Relaxed surfaces of UZnO4 (Pbcn)

Miller indices refer to the conventional cell with roughly a = 4.9 Å, b = 12.1 Å, c = 5.2 Å. A slab's termination, or an adsorbate's site, needn't be the most stable one. Unless it was free, the lattice is the bulk crystal's, which may come from another functional.

A (010) slab (16 O, 4 U and 4 Zn atoms), relaxed in r2SCAN:
24
Lattice="4.8647 0 0 0 5.2459 0 0 0 25.7594" pbc="T T F"
O 1.324 0.203 7.744
O 3.541 2.42 7.744
Zn 0 3.934 7.887
U 2.432 1.311 8.966
O 1.028 3.037 9.343
O 3.837 4.832 9.343
O 1.39 0.443 10.552
O 3.475 2.18 10.552
U 0 3.934 10.907
Zn 2.432 1.311 12.13
O 1.228 3.067 12.201
O 3.636 4.801 12.201
O 1.228 0.444 13.559
O 3.636 2.178 13.559
Zn 2.432 3.934 13.63
U 0 1.311 14.852
O 1.39 3.066 15.207
O 3.475 4.802 15.207
O 1.028 0.414 16.416
O 3.837 2.209 16.416
U 2.432 3.934 16.793
Zn 0 1.311 17.872
O 1.324 2.826 18.015
O 3.541 5.043 18.015
